Relaxed structures from a DFT study of O on N's site next to Si on Al's site in AlN (P63mc)

They can include metastable forms and reference structures, such as a clean host or a free molecule. Learned potentials proposed many of the starting structures, and made any amorphous part.

A periodic cell (Al149N149OSi, charge +2), relaxed in r2SCAN:
300
Lattice="15.5355 0 0 -7.7677 13.4541 0 0 0 14.9367" pbc="T T T"
N 0.001 1.794 1.899
N 3.116 1.813 1.903
N 6.202 1.813 1.903
N 9.318 1.794 1.899
N 12.427 1.794 1.899
N -1.553 4.487 1.899
N 1.552 4.485 1.9
N 7.767 4.485 1.9
N 10.872 4.487 1.899
N 4.659 4.6 1.95
N 3.206 7.118 1.95
N 6.113 7.118 1.95
N -3.108 7.177 1.9
N 0.021 7.175 1.903
N 9.298 7.175 1.903
N 1.564 9.848 1.903
N 7.755 9.848 1.903
N -4.665 9.865 1.901
N -1.552 9.865 1.901
N 4.659 9.867 1.9
N -6.215 12.557 1.9
N -3.108 12.561 1.901
N -0.002 12.557 1.9
N 3.105 12.555 1.899
N 6.214 12.555 1.899
Si 4.659 6.279 2.41
Al 1.551 0.897 2.486
Al 4.659 0.894 2.492
Al 7.768 0.897 2.486
Al 10.874 0.898 2.488
Al 13.98 0.898 2.488
Al -0.013 3.581 2.488
Al 3.078 3.587 2.492
Al 6.24 3.587 2.492
Al 9.331 3.581 2.488
Al 12.427 3.587 2.488
Al -1.556 6.278 2.486
Al 1.538 6.255 2.492
Al 7.781 6.255 2.492
Al 10.874 6.278 2.486
Al -3.108 8.971 2.489
Al -0.004 8.971 2.492
Al 3.119 8.994 2.492
Al 6.2 8.994 2.492
Al 9.323 8.971 2.492
Al -4.661 11.66 2.489
Al -1.556 11.66 2.489
Al 1.553 11.662 2.486
Al 4.659 11.674 2.488
Al 7.766 11.662 2.486
O 4.659 6.279 4.248
N 1.553 0.901 4.386
N 4.659 0.903 4.39
N 7.766 0.901 4.386
N 10.873 0.897 4.388
N 13.981 0.897 4.388
N 0.001 3.589 4.388
N 3.108 3.604 4.383
N 6.21 3.604 4.383
N 9.318 3.589 4.388
N 12.427 3.588 4.388
N -1.551 6.278 4.386
N 1.567 6.273 4.383
N 7.751 6.273 4.383
N 10.87 6.278 4.386
N -3.108 8.969 4.389
N 0.004 8.967 4.39
N 3.118 8.959 4.383
N 6.2 8.959 4.383
N 9.315 8.967 4.39
N -4.663 11.661 4.389
N -1.554 11.661 4.389
N 1.555 11.658 4.386
N 4.659 11.658 4.388
N 7.763 11.658 4.386
Al -0.005 1.792 4.981
Al 3.101 1.781 4.983
Al 6.217 1.781 4.983
Al 9.324 1.792 4.981
Al 12.427 1.794 4.98
Al 4.659 4.396 4.997
Al -1.559 4.483 4.981
Al 1.538 4.477 4.992
Al 7.781 4.477 4.992
Al 10.877 4.483 4.981
Al -3.108 7.176 4.979
Al -0.015 7.178 4.983
Al 3.029 7.22 4.997
Al 6.289 7.22 4.997
Al 9.333 7.178 4.983
Al -4.66 9.868 4.981
Al -1.557 9.868 4.981
Al 1.543 9.877 4.983
Al 4.659 9.883 4.992
Al 7.775 9.877 4.983
Al -6.215 12.557 4.979
Al -3.108 12.555 4.981
Al -0.002 12.557 4.979
Al 3.106 12.562 4.981
Al 6.213 12.562 4.981
N 0 1.795 6.879
N 3.108 1.802 6.877
N 6.211 1.802 6.877
N 9.319 1.795 6.879
N 12.427 1.794 6.878
N -1.553 4.485 6.879
N 1.554 4.486 6.88
N 4.659 4.507 6.854
N 7.765 4.486 6.88
N 10.872 4.485 6.879
N -3.108 7.175 6.877
N 0.007 7.173 6.877
N 3.125 7.165 6.854
N 6.194 7.165 6.853
N 9.312 7.173 6.877
N -4.664 9.865 6.879
N -1.553 9.865 6.879
N 1.558 9.861 6.877
N 4.659 9.865 6.88
N 7.76 9.861 6.877
N -6.216 12.558 6.877
N -3.108 12.56 6.879
N 0 12.558 6.877
N 3.106 12.556 6.879
N 6.213 12.556 6.879
Al 1.55 0.896 7.472
Al 4.659 0.896 7.473
Al 7.768 0.896 7.472
Al 10.874 0.898 7.471
Al 13.98 0.898 7.471
Al -0.007 3.585 7.475
Al 3.098 3.586 7.478
Al 6.221 3.586 7.478
Al 9.326 3.585 7.475
Al 12.427 3.587 7.471
Al -1.556 6.278 7.472
Al 1.547 6.273 7.478
Al 4.659 6.279 7.499
Al 7.772 6.273 7.478
Al 10.875 6.278 7.472
Al -3.108 8.969 7.47
Al -0.003 8.97 7.473
Al 3.108 8.977 7.478
Al 6.21 8.977 7.478
Al 9.321 8.97 7.473
Al -4.662 11.66 7.47
Al -1.555 11.66 7.47
Al 1.552 11.662 7.472
Al 4.659 11.667 7.475
Al 7.766 11.662 7.472
N 1.554 0.899 9.37
N 4.659 0.9 9.371
N 7.764 0.899 9.37
N 10.873 0.897 9.369
N 13.981 0.897 9.369
N 0.002 3.59 9.373
N 3.11 3.592 9.37
N 6.208 3.592 9.37
N 9.317 3.59 9.372
N 12.427 3.589 9.369
N -1.553 6.28 9.37
N 1.558 6.281 9.37
N 4.659 6.279 9.38
N 7.76 6.281 9.37
N 10.871 6.28 9.37
N -3.108 8.969 9.369
N 0.001 8.968 9.371
N 3.107 8.963 9.37
N 6.211 8.963 9.37
N 9.318 8.968 9.371
N -4.662 11.661 9.369
N -1.555 11.661 9.369
N 1.553 11.658 9.37
N 4.659 11.657 9.373
N 7.766 11.658 9.37
Al -0.002 1.793 9.96
Al 3.106 1.792 9.963
Al 6.213 1.792 9.962
Al 9.32 1.793 9.96
Al 12.427 1.794 9.959
Al -1.556 4.485 9.96
Al 1.551 4.484 9.965
Al 4.659 4.481 9.973
Al 7.767 4.484 9.965
Al 10.875 4.485 9.96
Al -3.108 7.177 9.96
Al -0.003 7.177 9.962
Al 3.102 7.178 9.973
Al 6.217 7.178 9.973
Al 9.322 7.177 9.962
Al -4.661 9.867 9.959
Al -1.556 9.867 9.959
Al 1.55 9.868 9.962
Al 4.659 9.867 9.965
Al 7.768 9.868 9.962
Al -6.215 12.557 9.96
Al -3.108 12.556 9.959
Al -0.002 12.557 9.96
Al 3.105 12.558 9.96
Al 6.214 12.558 9.96
N 0 1.794 11.86
N 3.106 1.797 11.864
N 6.213 1.797 11.864
N 9.319 1.794 11.86
N 12.427 1.794 11.859
N -1.554 4.486 11.86
N 1.555 4.486 11.868
N 4.659 4.484 11.873
N 7.764 4.486 11.868
N 10.873 4.486 11.86
N -3.108 7.175 11.86
N 0.001 7.174 11.864
N 3.105 7.176 11.873
N 6.213 7.176 11.873
N 9.317 7.174 11.864
N -4.663 9.866 11.859
N -1.554 9.866 11.859
N 1.555 9.865 11.864
N 4.659 9.863 11.868
N 7.764 9.865 11.864
N -6.216 12.557 11.86
N -3.108 12.558 11.859
N -0.001 12.557 11.86
N 3.105 12.557 11.86
N 6.213 12.557 11.86
Al 1.551 0.896 12.448
Al 4.659 0.894 12.448
Al 7.768 0.896 12.448
Al 10.874 0.898 12.446
Al 13.98 0.898 12.446
Al -0.005 3.586 12.447
Al 9.324 3.586 12.446
Al 12.427 3.587 12.446
Al -1.557 6.278 12.448
Al 4.659 6.279 12.437
Al 10.876 6.278 12.448
Al -3.108 8.97 12.447
Al -0.004 8.971 12.448
Al 9.322 8.971 12.448
Al -4.661 11.66 12.447
Al -1.555 11.66 12.447
Al 1.552 11.662 12.448
Al 4.659 11.665 12.446
Al 7.767 11.662 12.448
Al 3.103 3.584 12.452
Al 6.215 3.584 12.452
Al 1.548 6.278 12.452
Al 7.771 6.278 12.452
Al 3.104 8.974 12.452
Al 6.215 8.974 12.452
N 10.873 0.897 14.348
N 13.981 0.897 14.348
N -0.001 3.588 14.349
N 9.319 3.588 14.349
N 12.427 3.588 14.348
N 4.659 6.279 14.349
N -3.108 8.97 14.348
N -4.662 11.66 14.348
N -1.555 11.66 14.348
N 4.659 11.66 14.349
N 1.554 0.899 14.351
N 4.659 0.898 14.351
N 7.764 0.899 14.351
N 3.112 3.593 14.367
N 6.207 3.593 14.367
N -1.552 6.28 14.351
N 1.56 6.281 14.367
N 7.759 6.281 14.367
N 10.871 6.28 14.351
N -0.001 8.969 14.351
N 3.108 8.962 14.367
N 6.211 8.962 14.367
N 9.319 8.969 14.351
N 1.553 11.658 14.351
N 7.766 11.658 14.351
Al -0.003 1.792 14.934
Al 3.107 1.788 14.934
Al 6.212 1.788 14.934
Al 9.322 1.792 14.934
Al 12.427 1.794 14.935
Al -1.558 4.484 14.934
Al 1.543 4.48 14.933
Al 4.659 4.491 14.903
Al 7.775 4.48 14.933
Al 10.876 4.484 14.934
Al -3.108 7.178 14.934
Al -0.006 7.18 14.934
Al 3.111 7.173 14.903
Al 6.207 7.173 14.903
Al 9.325 7.18 14.934
Al -4.66 9.868 14.935
Al -1.557 9.868 14.934
Al 1.546 9.869 14.934
Al 4.659 9.877 14.933
Al 7.772 9.869 14.934
Al -6.214 12.556 14.934
Al -3.108 12.555 14.935
Al -0.003 12.556 14.934
Al 3.105 12.56 14.934
Al 6.214 12.56 14.934

A periodic cell (Al149N149OSi), relaxed in r2SCAN:
300
Lattice="15.5355 0 0 -7.7677 13.4541 0 0 0 14.9367" pbc="T T T"
Al 0.003 1.794 0.004
Al 9.324 1.791 0
Al 12.431 1.792 0.004
Al -1.55 4.483 0.008
Al 1.559 4.487 0.004
Al 10.879 4.483 0
Al -3.102 7.175 0.004
Al 0.01 7.173 0.015
Al 3.122 7.167 0.003
Al -4.66 9.865 0
Al -1.552 9.865 0.007
Al 1.561 9.858 0.015
Al 4.661 9.86 0.005
Al -6.214 12.557 0
Al -3.106 12.557 0
Al 0.003 12.553 0.004
Al 3.11 12.554 0.008
Al 6.215 12.555 0.004
N 4.668 4.426 1.827
N 6.269 7.198 1.827
N 0.004 1.797 1.906
N 3.108 1.787 1.895
N 6.225 1.78 1.893
N 9.328 1.787 1.9
N 12.433 1.791 1.904
N -1.545 4.485 1.908
N 1.563 4.497 1.913
N 7.773 4.481 1.897
N 10.884 4.482 1.9
N 3.162 7.143 1.923
N -3.092 7.175 1.903
N 0.027 7.171 1.921
N 9.339 7.173 1.893
N 1.571 9.845 1.921
N -4.657 9.866 1.899
N -1.549 9.863 1.907
N 4.654 9.852 1.913
N 7.774 9.869 1.895
N 0.007 12.544 1.903
N 3.111 12.549 1.908
N -6.215 12.557 1.901
N -3.105 12.554 1.899
N 6.213 12.552 1.906
Al 4.761 6.22 2.346
Al 1.557 0.896 2.49
Al 4.668 0.895 2.485
Al 7.775 0.887 2.49
Al 10.88 0.891 2.493
Al 13.985 0.895 2.492
Al 0.01 3.593 2.496
Al 3.119 3.584 2.466
Al 6.225 3.575 2.499
Al 9.329 3.583 2.488
Al 12.436 3.586 2.493
Al -1.54 6.279 2.496
Al 1.59 6.288 2.52
Al 7.784 6.275 2.499
Al 10.887 6.277 2.49
Al 3.117 8.933 2.52
Al -3.105 8.969 2.492
Al 0.002 8.968 2.503
Al 6.223 8.961 2.466
Al 9.327 8.964 2.485
Al 1.56 11.648 2.496
Al 4.661 11.648 2.496
Al -4.66 11.659 2.488
Al -1.552 11.658 2.492
Al 7.77 11.657 2.49
O 5.323 5.896 3.99
N 1.559 0.905 4.39
N 4.661 0.892 4.387
N 7.785 0.873 4.39
N 10.885 0.885 4.393
N 13.989 0.893 4.392
N 6.256 3.509 4.399
N 0.026 3.61 4.399
N 3.131 3.618 4.369
N 9.344 3.574 4.386
N 12.444 3.584 4.393
N -1.544 6.282 4.396
N 7.857 6.281 4.399
N 10.904 6.276 4.39
N 6.2 8.934 4.369
N -3.112 8.972 4.394
N -0.02 8.981 4.404
N 9.325 8.971 4.387
N 1.555 11.649 4.396
N 4.654 11.627 4.399
N -4.665 11.662 4.388
N -1.558 11.663 4.394
N 7.764 11.651 4.39
N 1.579 6.354 4.453
N 3.054 8.909 4.453
Al 4.711 4.485 4.935
Al 6.239 7.132 4.935
Al 0.007 1.803 4.978
Al 3.118 1.809 4.969
Al 6.23 1.758 4.986
Al 9.329 1.784 4.978
Al 12.434 1.79 4.981
Al -1.544 4.489 4.985
Al 1.586 4.514 4.993
Al 7.786 4.474 4.961
Al 10.887 4.483 4.978
Al -3.099 7.178 4.984
Al -0.022 7.202 5.007
Al 9.36 7.179 4.986
Al 4.651 9.823 4.993
Al 7.76 9.849 4.969
Al -4.665 9.871 4.979
Al -1.57 9.876 4.989
Al 1.52 9.872 5.007
Al 0.001 12.548 4.984
Al 3.108 12.546 4.985
Al 6.21 12.546 4.978
Al -6.218 12.559 4.976
Al -3.114 12.558 4.979
Si 3.111 7.173 5.126
N 4.659 4.506 6.84
N 6.195 7.166 6.84
N -0.002 1.799 6.877
N 3.105 1.808 6.87
N 6.211 1.79 6.886
N 9.322 1.791 6.879
N 12.429 1.793 6.881
N -1.556 4.489 6.885
N 1.549 4.505 6.889
N 7.771 4.483 6.868
N 10.877 4.485 6.879
N -3.118 7.181 6.884
N -0.041 7.19 6.899
N 9.323 7.18 6.886
N 2.975 7.251 6.945
N -4.67 9.871 6.88
N -1.57 9.875 6.889
N 1.52 9.894 6.899
N 4.641 9.859 6.889
N 7.754 9.861 6.87
N -6.221 12.561 6.877
N -3.116 12.562 6.88
N -0.01 12.564 6.884
N 3.102 12.557 6.885
N 6.209 12.556 6.877
Al 6.212 3.596 7.447
Al 4.608 6.308 7.401
Al 7.759 6.276 7.447
Al 1.553 0.903 7.462
Al 4.655 0.902 7.466
Al 7.765 0.902 7.472
Al 10.875 0.898 7.471
Al 13.982 0.897 7.467
Al -0.003 3.59 7.47
Al 3.109 3.603 7.457
Al 9.322 3.587 7.462
Al 12.427 3.587 7.471
Al -1.578 6.281 7.483
Al 1.483 6.287 7.515
Al 10.869 6.278 7.472
Al -3.12 8.974 7.475
Al -0.022 8.982 7.491
Al 3.064 9.026 7.515
Al 6.201 8.959 7.457
Al 9.314 8.971 7.466
Al -4.668 11.664 7.468
Al -1.564 11.669 7.475
Al 1.539 11.68 7.483
Al 4.657 11.661 7.47
Al 7.762 11.658 7.462
N 4.637 6.292 9.328
N 1.551 0.9 9.363
N 4.654 0.899 9.365
N 7.766 0.901 9.371
N 10.874 0.898 9.371
N 13.981 0.897 9.368
N -0.004 3.589 9.37
N 3.103 3.595 9.359
N 6.206 3.594 9.352
N 9.321 3.588 9.362
N 12.427 3.587 9.371
N -1.564 6.28 9.381
N 1.53 6.28 9.398
N 7.758 6.282 9.352
N 10.871 6.278 9.371
N -3.114 8.971 9.375
N -0.01 8.975 9.388
N 3.094 8.989 9.398
N 6.206 8.969 9.359
N 9.316 8.973 9.365
N -4.665 11.663 9.368
N -1.559 11.665 9.375
N 1.547 11.668 9.381
N 4.657 11.663 9.37
N 7.763 11.661 9.363
Al 6.209 1.799 9.947
Al 4.655 4.499 9.937
Al 7.765 4.486 9.939
Al 6.199 7.173 9.937
Al 9.314 7.177 9.947
Al -0.002 1.795 9.958
Al 3.104 1.798 9.95
Al 9.32 1.796 9.958
Al 12.428 1.794 9.96
Al -1.557 4.485 9.965
Al 1.547 4.483 9.964
Al 10.872 4.484 9.958
Al -3.116 7.178 9.966
Al -0.018 7.182 9.981
Al 3.094 7.183 9.956
Al -4.668 9.869 9.959
Al -1.564 9.872 9.969
Al 1.539 9.878 9.981
Al 4.659 9.872 9.964
Al 7.762 9.866 9.95
Al -6.219 12.559 9.954
Al -3.113 12.561 9.959
Al -0.007 12.564 9.966
Al 3.105 12.56 9.965
Al 6.212 12.558 9.958
N 3.105 1.793 11.85
N 6.214 1.792 11.846
N 4.66 4.487 11.843
N 7.771 4.482 11.838
N 6.211 7.175 11.843
N 9.323 7.177 11.846
N 7.767 9.868 11.85
N -0.001 1.795 11.859
N 9.322 1.793 11.858
N 12.429 1.793 11.861
N -1.553 4.485 11.865
N 1.55 4.485 11.86
N 10.876 4.484 11.858
N -3.107 7.176 11.865
N -0.004 7.179 11.876
N 3.106 7.176 11.858
N -4.663 9.868 11.859
N -1.557 9.868 11.868
N 1.549 9.868 11.876
N 4.658 9.869 11.86
N -6.217 12.558 11.855
N -3.109 12.558 11.859
N -0.001 12.556 11.865
N 3.106 12.556 11.865
N 6.213 12.557 11.859
Al 1.553 0.897 12.445
Al 4.66 0.899 12.442
Al 7.767 0.898 12.446
Al 3.104 3.586 12.434
Al 6.22 3.586 12.426
Al 9.321 3.587 12.444
Al 4.661 6.278 12.439
Al 7.772 6.274 12.426
Al 10.874 6.278 12.446
Al 6.214 8.973 12.434
Al 9.319 8.968 12.442
Al -4.663 11.661 12.447
Al 7.767 11.66 12.445
Al 10.875 0.897 12.451
Al 13.982 0.896 12.45
Al 0 3.587 12.454
Al 12.428 3.587 12.451
Al -1.555 6.278 12.459
Al 1.554 6.279 12.451
Al -3.11 8.97 12.453
Al -0.004 8.971 12.464
Al 3.107 8.969 12.451
Al -1.556 11.662 12.453
Al 1.553 11.662 12.459
Al 4.661 11.66 12.454
N 1.553 0.895 14.346
N 4.663 0.896 14.342
N 7.773 0.891 14.345
N 3.099 3.58 14.329
N 6.23 3.576 14.32
N 9.326 3.584 14.345
N 4.674 6.271 14.341
N 7.785 6.27 14.32
N 10.883 6.277 14.345
N 6.217 8.98 14.329
N 9.323 8.968 14.342
N -4.661 11.66 14.347
N 7.769 11.661 14.346
N 10.879 0.893 14.351
N 13.985 0.895 14.352
N 0.004 3.589 14.355
N 12.433 3.586 14.351
N -1.545 6.278 14.36
N 1.564 6.279 14.355
N -3.105 8.969 14.352
N 0.003 8.967 14.364
N 3.111 8.96 14.355
N -1.552 11.658 14.352
N 1.558 11.653 14.36
N 4.662 11.656 14.355
Al 3.108 1.79 14.931
Al 6.221 1.789 14.932
Al 4.668 4.455 14.89
Al 7.771 4.482 14.931
Al 6.244 7.183 14.89
Al 9.328 7.172 14.932
Al 7.772 9.867 14.931

A periodic cell (Al149N149OSi, charge -1, net moment 1 μB), relaxed in r2SCAN:
300
Lattice="15.5355 0 0 -7.7677 13.4541 0 0 0 14.9367" pbc="T T T"
Al 0.001 1.796 0.006
Al 6.218 1.796 0.004
Al 9.321 1.794 0.007
Al 12.428 1.794 0.008
Al -1.551 4.484 0.011
Al 1.557 4.488 0
Al 7.764 4.487 0.004
Al 10.874 4.485 0.007
Al -3.104 7.175 0.007
Al 0.008 7.174 0.01
Al 9.321 7.171 0.004
Al -4.661 9.865 0.001
Al -1.552 9.865 0.007
Al 1.559 9.86 0.01
Al 4.659 9.861 0
Al -6.215 12.558 0.001
Al -3.107 12.558 0.001
Al 0.002 12.555 0.007
Al 3.109 12.555 0.011
Al 6.213 12.555 0.006
N 4.653 4.42 1.8
N 6.267 7.214 1.8
N 0.001 1.8 1.908
N 3.104 1.779 1.884
N 6.219 1.791 1.9
N 9.323 1.792 1.906
N 12.429 1.793 1.906
N -1.548 4.485 1.909
N 1.559 4.499 1.901
N 7.758 4.49 1.906
N 10.877 4.484 1.906
N 3.156 7.147 1.899
N -3.099 7.175 1.906
N 0.02 7.175 1.908
N 9.326 7.172 1.9
N 1.564 9.849 1.908
N -4.658 9.866 1.899
N -1.552 9.865 1.904
N 4.651 9.854 1.901
N 7.779 9.876 1.884
N 0.005 12.55 1.906
N -6.215 12.557 1.9
N -3.106 12.554 1.899
N 3.109 12.551 1.909
N 6.21 12.553 1.908
Al 4.756 6.223 2.294
Al 1.556 0.896 2.492
Al 4.664 0.898 2.489
Al 7.767 0.895 2.497
Al 10.875 0.893 2.498
Al 13.984 0.896 2.496
Al 0.015 3.6 2.506
Al 3.113 3.578 2.46
Al 6.2 3.595 2.527
Al 9.314 3.592 2.497
Al 12.432 3.589 2.498
Al -1.54 6.281 2.499
Al 1.589 6.294 2.523
Al 7.754 6.287 2.527
Al 10.876 6.28 2.497
Al 3.112 8.931 2.523
Al -3.106 8.969 2.494
Al 0.002 8.968 2.501
Al 6.226 8.969 2.46
Al 9.322 8.965 2.489
Al 1.558 11.646 2.499
Al 4.658 11.641 2.506
Al -4.661 11.66 2.49
Al -1.553 11.659 2.494
Al 7.769 11.658 2.492
O 5.339 5.887 3.91
N 3.117 3.573 4.345
N 6.231 8.967 4.345
N 1.556 0.898 4.39
N 4.66 0.885 4.388
N 7.775 0.882 4.395
N 10.881 0.886 4.397
N 13.987 0.894 4.395
N 6.214 3.536 4.423
N 0.037 3.619 4.405
N 9.327 3.584 4.394
N 12.44 3.588 4.397
N -1.546 6.286 4.397
N 7.812 6.304 4.423
N 10.891 6.28 4.395
N 1.581 6.369 4.425
N 3.042 8.9 4.426
N -3.112 8.973 4.394
N -0.026 8.984 4.399
N 9.331 8.975 4.388
N 1.551 11.65 4.397
N 4.652 11.613 4.405
N -4.663 11.661 4.39
N -1.559 11.662 4.394
N 7.768 11.657 4.39
Al 0.011 1.811 4.976
Al 3.117 1.803 4.967
Al 6.215 1.781 4.989
Al 9.321 1.791 4.979
Al 12.432 1.791 4.981
Al -1.535 4.492 4.983
Al 7.751 4.494 4.97
Al 10.877 4.486 4.979
Al 1.634 4.55 4.991
Al 4.61 4.583 4.957
Al -3.102 7.178 4.983
Al 0 7.2 4.994
Al 6.103 7.17 4.957
Al 9.333 7.181 4.989
Al 4.644 9.764 4.991
Al -4.664 9.87 4.98
Al -1.567 9.874 4.988
Al 1.532 9.854 4.994
Al 7.764 9.853 4.967
Al 3.11 12.537 4.983
Al 6.205 12.538 4.976
Al -6.218 12.559 4.978
Al -3.112 12.558 4.98
Al 0.001 12.551 4.983
Si 3.254 7.091 5.172
N -0.001 1.797 6.878
N 3.106 1.803 6.873
N 6.215 1.781 6.892
N 9.323 1.79 6.881
N 12.429 1.793 6.882
N -1.555 4.488 6.885
N 1.553 4.498 6.896
N 4.673 4.486 6.886
N 7.776 4.48 6.881
N 10.879 4.485 6.881
N -3.113 7.18 6.885
N -0.031 7.186 6.895
N 6.219 7.164 6.886
N 9.332 7.181 6.892
N -4.666 9.871 6.882
N -1.566 9.873 6.89
N 1.528 9.887 6.895
N 4.649 9.86 6.896
N 7.759 9.863 6.873
N -6.218 12.559 6.879
N -3.114 12.559 6.882
N -0.008 12.56 6.885
N 3.103 12.556 6.885
N 6.211 12.556 6.878
N 3 7.237 6.979
Al 4.625 6.299 7.415
Al 1.554 0.902 7.461
Al 4.656 0.901 7.466
Al 7.767 0.898 7.471
Al 10.875 0.896 7.469
Al 13.983 0.896 7.464
Al 0.002 3.59 7.464
Al 3.115 3.602 7.463
Al 6.217 3.588 7.452
Al 9.323 3.587 7.462
Al 12.429 3.587 7.469
Al -1.569 6.281 7.476
Al 1.498 6.281 7.506
Al 7.769 6.275 7.452
Al 10.874 6.278 7.471
Al -3.116 8.972 7.473
Al -0.014 8.977 7.483
Al 3.077 9.015 7.506
Al 6.206 8.955 7.463
Al 9.315 8.97 7.466
Al -4.666 11.663 7.468
Al -1.561 11.666 7.473
Al 1.543 11.672 7.476
Al 4.659 11.657 7.464
Al 7.763 11.656 7.461
N 4.645 6.287 9.347
N 1.551 0.898 9.364
N 4.656 0.896 9.367
N 7.77 0.897 9.372
N 10.876 0.897 9.371
N 13.981 0.897 9.367
N -0.006 3.586 9.368
N 3.103 3.589 9.367
N 6.216 3.587 9.363
N 9.327 3.584 9.365
N 12.428 3.587 9.371
N -1.562 6.279 9.378
N 1.53 6.278 9.398
N 7.769 6.277 9.363
N 10.876 6.276 9.372
N -3.112 8.97 9.375
N -0.008 8.974 9.383
N 3.096 8.99 9.398
N 6.211 8.972 9.367
N 9.32 8.973 9.367
N -4.664 11.662 9.369
N -1.557 11.664 9.375
N 1.549 11.667 9.378
N 4.659 11.665 9.368
N 7.765 11.662 9.364
Al 6.213 1.795 9.948
Al 4.661 4.493 9.934
Al 7.77 4.483 9.942
Al 3.098 7.18 9.948
Al 6.207 7.171 9.934
Al 9.319 7.175 9.948
Al -0.002 1.794 9.955
Al 3.105 1.795 9.95
Al 9.322 1.795 9.959
Al 12.428 1.794 9.959
Al -1.556 4.484 9.961
Al 1.547 4.482 9.958
Al 10.874 4.483 9.959
Al -3.113 7.176 9.964
Al -0.014 7.18 9.975
Al -4.665 9.868 9.959
Al -1.561 9.87 9.965
Al 1.542 9.876 9.975
Al 4.66 9.873 9.958
Al 7.765 9.867 9.95
Al -6.218 12.559 9.953
Al -3.111 12.56 9.959
Al -0.004 12.561 9.964
Al 3.106 12.559 9.961
Al 6.212 12.558 9.955
N 3.105 1.788 11.849
N 6.215 1.787 11.847
N 4.661 4.483 11.843
N 7.774 4.481 11.84
N 6.215 7.176 11.843
N 9.327 7.178 11.847
N 7.771 9.87 11.849
N -0.002 1.794 11.857
N 9.322 1.793 11.861
N 12.428 1.794 11.861
N -1.555 4.485 11.863
N 1.547 4.484 11.855
N 10.876 4.484 11.861
N -3.107 7.176 11.864
N -0.006 7.179 11.871
N 3.105 7.176 11.852
N -4.661 9.868 11.859
N -1.557 9.868 11.865
N 1.547 9.87 11.871
N 4.658 9.872 11.855
N -6.216 12.558 11.854
N -3.109 12.556 11.859
N -0.001 12.557 11.864
N 3.106 12.558 11.863
N 6.213 12.559 11.857
Al 1.552 0.896 12.444
Al 4.662 0.898 12.442
Al 7.767 0.898 12.45
Al 3.102 3.584 12.426
Al 6.222 3.584 12.423
Al 9.321 3.588 12.45
Al 1.553 6.279 12.443
Al 4.661 6.278 12.428
Al 7.775 6.274 12.423
Al 10.874 6.279 12.45
Al 3.106 8.969 12.443
Al 6.214 8.975 12.426
Al 9.321 8.968 12.442
Al -4.663 11.661 12.447
Al 7.767 11.662 12.444
Al 10.874 0.897 12.453
Al 13.982 0.897 12.451
Al -0.001 3.587 12.451
Al 12.428 3.588 12.453
Al -1.556 6.278 12.457
Al -3.109 8.97 12.452
Al -0.004 8.971 12.459
Al -1.555 11.661 12.452
Al 1.553 11.662 12.457
Al 4.66 11.661 12.451
N 1.549 0.894 14.343
N 4.664 0.896 14.341
N 7.771 0.893 14.349
N 3.092 3.576 14.316
N 6.23 3.576 14.314
N 1.559 6.28 14.343
N 4.672 6.272 14.33
N 7.785 6.27 14.314
N 10.88 6.278 14.349
N 3.109 8.964 14.343
N 6.217 8.987 14.316
N 9.323 8.967 14.341
N -4.661 11.66 14.347
N 7.767 11.665 14.343
N 10.876 0.895 14.353
N 13.982 0.897 14.352
N 0 3.588 14.351
N 9.322 3.587 14.351
N 12.43 3.587 14.353
N -1.549 6.278 14.356
N -3.106 8.969 14.351
N 0.001 8.969 14.356
N -1.553 11.659 14.351
N 1.556 11.657 14.356
N 4.66 11.66 14.351
Al 3.106 1.789 14.926
Al 4.663 4.451 14.874
Al 3.117 7.17 14.927
Al 6.244 7.189 14.874
Al 7.771 9.87 14.926
